Relaxed crystal structures

Ba2DyNbO6 (Fm-3m), relaxed in r2SCANh:
{"group": "Fm-3m", "cell": {"a": 8.443}, "sites": [["Ba", "8c", 0.25, 0.25, 0.25], ["Dy", "4a", 0, 0, 0], ["Nb", "4b", 0.5, 0.5, 0.5], ["O", "24e", 0.2644, 0, 0]]}

KNbO3 (R3m), relaxed in r2SCANh:
{"group": "R3m", "cell": {"a": 5.663, "c": 6.966}, "sites": [["K", "3a", 0, 0, 0.011], ["Nb", "3a", 0, 0, 0.4984], ["O", "9b", 0.1655, 0.331, 0.3611]]}

Sr2InNbO6 (P21/c), relaxed in r2SCANh:
{"group": "P2_1/n", "cell": {"a": 5.719, "b": 5.753, "c": 8.097, "beta": 90.09}, "sites": [["Sr", "4e", 0.5058, 0.5296, 0.2504], ["In", "2c", 0, 0.5, 0], ["Nb", "2b", 0.5, 0, 0], ["O", "4e", 0.2267, 0.2062, 0.9649], ["O", "4e", 0.2953, 0.7262, 0.9626], ["O", "4e", 0.4312, 0.9838, 0.2395]]}

RbNbO3 (R3m), relaxed in r2SCANh:
{"group": "R3m", "cell": {"a": 5.761, "c": 7.098}, "sites": [["Rb", "3a", 0, 0, 0.016], ["Nb", "3a", 0, 0, 0.4976], ["O", "9b", 0.1627, 0.3254, 0.3669]]}

SrNbO2N (I212121), relaxed in r2SCANh:
{"group": "I2_12_12_1", "cell": {"a": 5.718, "b": 7.973, "c": 5.715}, "sites": [["Sr", "4c", 0, 0.25, 0.7518], ["Nb", "4a", 0.0178, 0, 0.25], ["N", "4b", 0.25, 0.0237, 0], ["O", "4b", 0.25, 0.4687, 0], ["O", "4c", 0, 0.25, 0.3031]]}

SrNbO2N (Ima2), no spin, relaxed in r2SCANh:
{"group": "Ima2", "cell": {"a": 7.974, "b": 5.756, "c": 5.82}, "sites": [["Sr", "4a", 0, 0, 0.501], ["Nb", "4b", 0.25, 0.0132, 0.0017], ["N", "4b", 0.25, 0.2219, 0.2393], ["O", "4b", 0.25, 0.779, 0.6705], ["O", "4a", 0, 0, 0.9524]]}

RbKNb2O6 (R3m), relaxed in r2SCANh:
{"group": "R3m", "cell": {"a": 5.713, "c": 14.058}, "sites": [["K", "3a", 0, 0, 0.007], ["Rb", "3a", 0, 0, 0.5087], ["Nb", "3a", 0, 0, 0.2502], ["Nb", "3a", 0, 0, 0.7501], ["O", "9b", 0.8357, 0.6714, 0.1834], ["O", "9b", 0.836, 0.672, 0.683]]}

Rb2TaNbO6 (R3m), relaxed in r2SCANh:
{"group": "R3m", "cell": {"a": 5.734, "c": 14.094}, "sites": [["Rb", "3a", 0, 0, 0.007], ["Rb", "3a", 0, 0, 0.507], ["Nb", "3a", 0, 0, 0.2492], ["Ta", "3a", 0, 0, 0.7497], ["O", "9b", 0.836, 0.672, 0.1805], ["O", "9b", 0.8362, 0.6724, 0.6806]]}

Ba2GaNbO6 (Fm-3m), relaxed in r2SCANh:
{"group": "Fm-3m", "cell": {"a": 8.043}, "sites": [["Ba", "8c", 0.25, 0.25, 0.25], ["Ga", "4a", 0, 0, 0], ["Nb", "4b", 0.5, 0.5, 0.5], ["O", "24e", 0.2518, 0, 0]]}

RbKNb2O6 (Cm), relaxed in r2SCANh:
{"group": "Cm", "cell": {"a": 5.723, "b": 5.705, "c": 8.107, "beta": 89.7}, "sites": [["K", "2a", 0.014, 0, 0.007], ["Rb", "2a", 0.0163, 0, 0.5086], ["Nb", "2a", 0.5006, 0, 0.247], ["Nb", "2a", 0.4996, 0, 0.7523], ["O", "2a", 0.5314, 0, 0.0183], ["O", "2a", 0.527, 0, 0.5211], ["O", "4b", 0.2834, 0.2466, 0.2608], ["O", "4b", 0.2829, 0.2465, 0.7704]]}

RbKNb2O6 (P4/mmm), no spin, relaxed in r2SCANh:
{"group": "P4/mmm", "cell": {"a": 4.005, "c": 8.009}, "sites": [["K", "1a", 0, 0, 0], ["Rb", "1b", 0, 0, 0.5], ["Nb", "2h", 0.5, 0.5, 0.2479], ["O", "1c", 0.5, 0.5, 0], ["O", "1d", 0.5, 0.5, 0.5], ["O", "4i", 0, 0.5, 0.2454]]}

RbKNb2O6 (Pm), relaxed in r2SCANh:
{"group": "Pm", "cell": {"a": 5.755, "b": 5.731, "c": 4.015, "beta": 89.76}, "sites": [["K", "1a", 0.014, 0, 0.014], ["Rb", "1b", 0.5182, 0.5, 0.0162], ["Nb", "1a", 0.4991, 0, 0.5027], ["Nb", "1b", 0, 0.5, 0.5021], ["O", "1a", 0.5349, 0, 0.0324], ["O", "1b", 0.0331, 0.5, 0.0321], ["O", "2c", 0.2838, 0.2432, 0.5267], ["O", "2c", 0.7883, 0.2529, 0.5266]]}

RbKNb2O6 (Cm), relaxed in r2SCANh:
{"group": "Im", "cell": {"a": 5.75, "b": 5.726, "c": 16.089, "beta": 89.74}, "sites": [["K", "2a", 0.014, 0, 0.003], ["K", "2a", 0.014, 0, 0.2528], ["Rb", "2a", 0.0178, 0, 0.5037], ["Rb", "2a", 0.0178, 0, 0.7534], ["Nb", "2a", 0.4992, 0, 0.125], ["Nb", "2a", 0.4997, 0, 0.3749], ["Nb", "2a", 0.5001, 0, 0.6248], ["Nb", "2a", 0.4996, 0, 0.8749], ["O", "2a", 0.534, 0, 0.0079], ["O", "2a", 0.5341, 0, 0.2577], ["O", "2a", 0.5321, 0, 0.5077], ["O", "2a", 0.532, 0, 0.7579], ["O", "4b", 0.2831, 0.2434, 0.1313], ["O", "4b", 0.788, 0.2525, 0.1313], ["O", "4b", 0.2859, 0.2457, 0.3814], ["O", "4b", 0.7853, 0.2547, 0.3812]]}

RbKNb2O6 (Imm2), relaxed in HSE06:
{"group": "Imm2", "cell": {"a": 5.801, "b": 15.798, "c": 5.845}, "sites": [["Rb", "4d", 0, 0.1249, 0], ["K", "4d", 0, 0.3751, 0.0053], ["Nb", "2a", 0, 0, 0.5212], ["Nb", "2b", 0, 0.5, 0.5229], ["Nb", "4d", 0, 0.25, 0.522], ["O", "4c", 0.2425, 0, 0.7241], ["O", "4c", 0.2613, 0, 0.2296], ["O", "4d", 0, 0.1252, 0.477], ["O", "4d", 0, 0.3752, 0.4743], ["O", "8e", 0.2406, 0.25, 0.7269]]}

RbKNb2O6 (Imm2), no spin, relaxed in r2SCANh:
{"group": "Imm2", "cell": {"a": 5.769, "b": 15.851, "c": 5.804}, "sites": [["Rb", "4d", 0, 0.1249, 0], ["K", "4d", 0, 0.3751, 0.0047], ["Nb", "2a", 0, 0, 0.5201], ["Nb", "2b", 0, 0.5, 0.5215], ["Nb", "4d", 0, 0.25, 0.5207], ["O", "4c", 0.2449, 0, 0.7271], ["O", "4c", 0.2593, 0, 0.2326], ["O", "4d", 0, 0.1251, 0.4799], ["O", "4d", 0, 0.3751, 0.4773], ["O", "8e", 0.2428, 0.25, 0.7298]]}

KNbO3 (Amm2), relaxed in r2SCANh:
{"group": "Amm2", "cell": {"a": 3.953, "b": 5.701, "c": 5.729}, "sites": [["K", "2a", 0, 0, 0.016], ["Nb", "2b", 0.5, 0, 0.501], ["O", "2a", 0, 0, 0.5391], ["O", "4e", 0.5, 0.2461, 0.2869]]}
